Relaxed point defects in GaAl7O12 (R-3)

Each is one defect in a periodic cell, named by the atoms that it adds and removes. Nearby atoms may have rearranged, and its site needn't be the most stable one. Unless it was free, the lattice is the bulk crystal's, which may come from another functional.

Al in place of one O atom (Al29Ga4O47, charge +2, atomic moments summing to 0.7 μB), loosely relaxed in r2SCAN:
80
Lattice="-4.7878 -8.2928 0 -9.5756 0 0 0 -5.5285 -8.7039" pbc="T T T"
Al -11.889 -12.437 -8.499
Al -4.793 -8.289 -8.461
Al -9.566 -8.266 -8.438
O -13.525 -12.208 -7.765
O -1.773 -5.525 -7.652
O -8.686 -12.386 -7.583
O -6.358 -11.152 -7.581
O -11.015 -11.031 -7.65
O -8.801 -9.776 -7.643
O -4.078 -9.782 -7.622
O -6.434 -8.166 -7.619
O -11.23 -8.148 -7.58
O -8.611 -6.915 -7.616
O -3.852 -6.924 -7.607
O -6.444 -5.631 -7.605
Al -11.987 -9.673 -6.782
Al -7.174 -9.605 -6.793
Al -4.82 -5.589 -6.782
Ga -9.48 -5.396 -6.781
Al -2.263 -4.18 -6.433
Al -4.704 -11.076 -6.315
Al -7.172 -6.918 -6.282
Ga -9.647 -11.018 -6.206
Al -2.394 -7.006 -6.244
O -12.668 -10.969 -5.472
O -5.721 -9.73 -5.468
O -7.915 -8.435 -5.465
O -3.29 -5.524 -5.499
O -7.896 -11.011 -5.441
O -10.561 -9.601 -5.413
O -3.156 -8.445 -5.44
O -10.361 -6.8 -5.371
O -5.503 -6.822 -5.447
O -5.523 -4.323 -5.431
O -8.042 -5.586 -5.348
Al -9.571 -8.287 -4.587
Al -4.791 -8.32 -4.603
Al -7.192 -4.153 -4.587
Al -2.359 -4.158 -4.201
Al -11.983 -9.661 -4.098
Al -7.159 -9.674 -4.126
Al -9.556 -5.591 -4.101
Al -4.808 -5.557 -4.114
O -13.645 -9.599 -3.299
O -8.814 -9.545 -3.316
O -6.254 -8.284 -3.346
O -8.842 -7.054 -3.283
O -4.003 -7.01 -3.324
O -6.445 -5.394 -3.269
O -8.699 -4.147 -3.312
O -6.51 -2.89 -3.286
O -11.033 -8.303 -3.234
O -11.159 -5.422 -3.167
O -3.856 -4.229 -3.217
O -1.685 -2.835 -3.153
Al -7.175 -6.915 -2.59
Ga -4.798 -2.76 -2.455
Al -11.955 -6.916 -2.423
Al -9.556 -2.767 -2.401
Al -9.581 -8.292 -1.94
Ga -4.758 -8.303 -1.894
Al -7.185 -4.14 -1.937
Al -2.356 -4.128 -1.749
O -7.892 -8.207 -1.177
O -5.727 -6.834 -1.154
O -7.955 -5.633 -1.155
O -12.613 -8.173 -1.089
O -3.08 -5.64 -1.117
O -8.104 -2.753 -1.106
O -5.501 -1.471 -1.054
O -10.435 -6.905 -1.046
O -5.563 -4.06 -1.033
O -10.279 -4 -1.042
O -3.311 -2.784 -1.011
O -0.754 -1.51 -1.026
Al -4.719 -5.516 -0.301
Al -9.559 -5.478 -0.237
Al -7.165 -1.387 -0.244
Al -2.423 -1.382 -0.225
Al -7.211 -6.905 -0.097

Al in place of one O atom (Al29Ga4O47, charge +4, atomic moments summing to 0.4 μB), loosely relaxed in r2SCAN:
80
Lattice="-4.7878 -8.2928 0 -9.5756 0 0 0 -5.5285 -8.7039" pbc="T T T"
Al -9.522 -11.124 -8.494
Al -7.164 -12.455 -8.427
Al -11.971 -12.411 -8.439
Al -4.799 -8.281 -8.433
Al -9.536 -8.217 -8.36
O -13.617 -12.227 -7.669
O -1.714 -5.677 -7.671
O -11.07 -11.038 -7.588
O -6.287 -11.035 -7.615
O -4.069 -9.765 -7.609
O -8.849 -9.73 -7.577
O -11.221 -8.216 -7.638
O -6.456 -8.156 -7.609
O -8.577 -6.902 -7.643
O -3.856 -6.915 -7.61
O -6.423 -5.596 -7.616
O -8.773 -12.375 -7.521
Ga -9.577 -5.483 -6.986
Al -12.006 -9.652 -6.76
Al -7.158 -9.635 -6.751
Al -4.782 -5.563 -6.745
Al -4.798 -11 -6.287
Al -7.155 -6.896 -6.275
Al -2.42 -6.919 -6.285
Ga -9.586 -11.038 -5.995
O -10.328 -6.823 -5.467
O -8.077 -5.49 -5.462
O -0.771 -4.211 -5.473
O -12.729 -10.949 -5.422
O -7.849 -10.894 -5.373
O -5.723 -9.652 -5.424
O -10.567 -9.608 -5.37
O -7.931 -8.358 -5.421
O -3.135 -8.396 -5.438
O -5.523 -6.788 -5.427
O -3.298 -5.535 -5.413
O -5.544 -4.317 -5.375
Al -9.589 -8.269 -4.593
Al -4.791 -8.273 -4.608
Al -7.182 -4.131 -4.604
Al -2.406 -4.129 -4.634
Al -9.585 -5.51 -4.483
Al -11.994 -9.625 -4.113
Al -7.166 -9.643 -4.106
Al -4.821 -5.55 -4.106
O -13.625 -9.526 -3.296
O -8.829 -9.465 -3.273
O -6.266 -8.286 -3.277
O -4.069 -6.995 -3.281
O -3.846 -4.177 -3.31
O -6.572 -2.877 -3.266
O -11.026 -8.256 -3.212
O -8.869 -6.857 -3.233
O -11.118 -5.448 -3.195
O -6.501 -5.383 -3.214
O -8.826 -4.219 -3.185
O -1.669 -2.907 -3.202
Ga -4.833 -2.735 -2.473
Al -9.565 -2.629 -2.491
Al -12.058 -6.942 -2.44
Al -7.126 -6.941 -2.443
Al -9.587 -5.551 -2.159
Al -2.567 -4.105 -1.984
Al -9.578 -8.36 -1.894
Ga -4.803 -8.277 -1.856
Al -7.146 -4.101 -1.886
O -12.631 -8.145 -1.058
O -7.918 -8.144 -1.112
O -10.383 -6.801 -1.07
O -5.787 -6.832 -1.059
O -8.086 -5.559 -1.076
O -3.102 -5.624 -1.119
O -8.197 -2.79 -1.099
O -3.325 -2.766 -1.06
O -0.764 -1.62 -1.063
O -5.547 -4.023 -1.05
O -5.536 -1.475 -1.048
Al -4.792 -5.475 -0.225
Al -7.158 -1.376 -0.218
Al -2.434 -1.396 -0.236

Al in place of one O atom (Al29Ga4O47, charge -2, atomic moments summing to 0.5 μB), loosely relaxed in r2SCAN:
80
Lattice="-4.7878 -8.2928 0 -9.5756 0 0 0 -5.5285 -8.7039" pbc="T T T"
Al -11.795 -12.403 -8.5
Al -7.237 -12.362 -8.454
Al -9.624 -8.352 -8.475
Al -4.802 -8.29 -8.474
Ga -9.434 -5.467 -8.211
O -13.356 -11.964 -7.805
O -8.492 -7.146 -7.705
O -8.887 -12.325 -7.605
O -11.01 -10.975 -7.632
O -6.266 -10.99 -7.618
O -8.8 -9.768 -7.628
O -4.055 -9.67 -7.59
O -11.26 -8.163 -7.551
O -6.394 -8.198 -7.625
O -3.967 -6.967 -7.584
O -2.073 -5.614 -7.551
O -6.466 -5.614 -7.518
Al -11.973 -9.658 -6.763
Al -7.158 -9.624 -6.77
Al -4.811 -5.555 -6.74
Al -4.735 -10.976 -6.37
Al -2.471 -6.932 -6.262
Al -7.29 -6.841 -6.268
Ga -9.571 -11.054 -6.199
Al -10.053 -5.094 -6.121
O -12.663 -10.895 -5.451
O -7.846 -10.948 -5.405
O -10.532 -9.61 -5.399
O -5.724 -9.632 -5.43
O -7.943 -8.39 -5.443
O -3.171 -8.398 -5.4
O -10.413 -6.835 -5.355
O -5.607 -6.803 -5.398
O -3.426 -5.563 -5.4
O -5.595 -4.292 -5.39
O -8.214 -5.516 -5.297
Al -9.588 -8.269 -4.579
Al -2.347 -4.213 -4.568
Al -7.261 -4.127 -4.583
Al -4.829 -8.273 -4.542
Al -7.165 -9.685 -4.122
Al -12.006 -9.641 -4.105
Al -4.84 -5.541 -4.102
Al -9.611 -5.572 -3.853
O -13.666 -9.595 -3.29
O -8.816 -9.514 -3.294
O -6.314 -8.278 -3.271
O -4.065 -7.016 -3.287
O -6.496 -5.381 -3.251
O -3.843 -4.188 -3.308
O -6.528 -2.861 -3.285
O -1.67 -2.912 -3.271
O -11.031 -8.299 -3.24
O -8.844 -7.048 -3.214
O -8.694 -4.125 -3.243
O -11.255 -5.463 -3.141
Ga -4.791 -2.763 -2.485
Al -12.017 -6.939 -2.395
Al -7.192 -6.891 -2.388
Al -9.604 -2.758 -2.401
Al -9.593 -8.273 -1.897
Al -7.206 -4.151 -1.923
Al -2.374 -4.142 -1.916
Ga -4.851 -8.31 -1.783
O -3.136 -5.612 -1.206
O -8.119 -2.763 -1.152
O -12.305 -8.185 -1.059
O -7.928 -8.175 -1.105
O -10.391 -6.846 -1.054
O -5.906 -6.604 -1.093
O -8.008 -5.587 -1.096
O -10.303 -4.106 -1.077
O -5.561 -3.997 -1.078
O -3.331 -2.803 -1.052
O -0.944 -1.784 -1.081
O -5.473 -1.479 -1.055
Al -4.744 -5.446 -0.302
Al -9.556 -5.493 -0.187
Al -7.118 -1.463 -0.245
Al -2.491 -1.386 -0.196
